Relaxed point defects in Pt3Se4 (R-3m)

Each is one defect in a periodic cell, named by the atoms that it adds and removes. Nearby atoms may have rearranged, and its site needn't be the most stable one. Unless it was free, the lattice is the bulk crystal's, which may come from another functional.

One Pt vacancy (Pt20Se28), relaxed in r2SCAN+D4:
48
Lattice="9.3575 -3.2415 0 -7.486 -6.4831 0 7.486 2.161 -11.6004" pbc="T T T"
Pt 0.001 -4.322 -11.594
Pt 3.743 -4.325 -11.598
Pt 9.359 -1.087 -11.596
Pt 13.097 -1.08 -11.596
Se 7.487 -6.483 -10.304
Se 9.356 -3.259 -10.307
Se 1.87 -3.239 -10.302
Se 5.617 -3.245 -10.311
Se 13.1 -3.241 -10.306
Se 7.489 -0.009 -10.309
Se 11.226 0.002 -10.302
Se 7.488 -2.212 -7.807
Se 5.589 -5.392 -7.708
Se 3.804 -2.126 -7.678
Se 11.195 -2.123 -7.664
Se 9.383 -5.47 -7.595
Se -1.739 -5.338 -7.582
Se 1.713 -5.328 -7.6
Pt 5.637 -7.55 -6.554
Pt 3.713 -4.313 -6.59
Pt 7.507 -4.332 -6.615
Pt 1.866 -1.056 -6.582
Pt 5.662 -1.083 -6.594
Pt 9.31 -1.074 -6.609
Pt 0 -5.406 -5.797
Pt 3.72 -6.504 -5.041
Pt 7.533 -6.497 -4.985
Pt 5.62 -3.274 -5.013
Pt 1.825 -3.247 -5
Pt 9.337 -3.24 -4.981
Pt 3.773 -0.016 -5.005
Se -1.713 -5.484 -3.994
Se 1.739 -5.474 -4.012
Se 7.461 -2.098 -4.003
Se 3.768 -8.663 -3.887
Se 5.648 -5.448 -3.931
Se 3.683 -2.203 -3.917
Se -0.002 -2.118 -3.789
Se -1.87 -7.572 -1.294
Se 1.87 -7.569 -1.292
Se -3.74 -4.33 -1.294
Se -0.003 -4.319 -1.287
Se 3.743 -4.329 -1.29
Se 7.487 -4.311 -1.289
Se 1.869 -1.083 -1.285
Pt 0 -6.489 -0.002
Pt 3.747 -6.49 0
Pt -1.872 -3.241 0

One Se vacancy (Pt21Se27), relaxed in r2SCAN+rVV10:
48
Lattice="9.3522 -3.2397 0 -7.4818 -6.4794 0 7.4818 2.1598 -11.5434" pbc="T T T"
Pt 0.002 -4.324 -11.531
Pt 3.744 -4.317 -11.533
Pt 11.214 -4.32 -11.533
Pt 9.356 -1.081 -11.538
Pt 13.093 -1.079 -11.538
Se 7.479 -6.478 -10.241
Se 1.871 -3.243 -10.242
Se 5.625 -3.229 -10.245
Se 9.339 -3.237 -10.237
Se 13.093 -3.238 -10.249
Se 7.484 -0.014 -10.237
Se 11.22 -0.003 -10.241
Se 1.84 -5.453 -7.694
Se 5.648 -5.36 -7.704
Se 9.323 -5.346 -7.699
Se 3.801 -2.16 -7.695
Se 11.174 -2.148 -7.703
Se 5.625 1.038 -7.706
Pt 5.61 -7.556 -6.615
Pt -0.002 -4.299 -6.601
Pt 3.725 -4.33 -6.602
Pt 1.889 -1.089 -6.601
Pt 7.476 -4.28 -6.539
Pt 5.648 -1.089 -6.542
Pt 9.322 -1.106 -6.537
Pt 3.744 -6.489 -5.022
Pt 7.472 -6.475 -5.024
Pt 0.007 -6.449 -4.987
Pt 9.377 -3.262 -4.985
Pt 1.872 -3.241 -4.99
Pt 5.585 -3.245 -4.989
Pt 3.75 0.008 -5.026
Se 3.804 -8.68 -3.865
Se 5.546 -5.43 -3.863
Se -1.867 -5.326 -3.865
Se 7.483 -2.16 -3.937
Se 1.872 -5.386 -3.83
Se 0.011 -2.169 -3.832
Se 3.73 -2.164 -3.83
Se -1.873 -7.565 -1.29
Se 1.867 -7.569 -1.283
Se -3.75 -4.313 -1.286
Se 0.003 -4.315 -1.288
Se 3.739 -4.323 -1.287
Se 7.486 -4.313 -1.289
Se 1.884 -1.077 -1.281
Pt 0 -6.483 -0.001
Pt -1.87 -3.234 -0.003
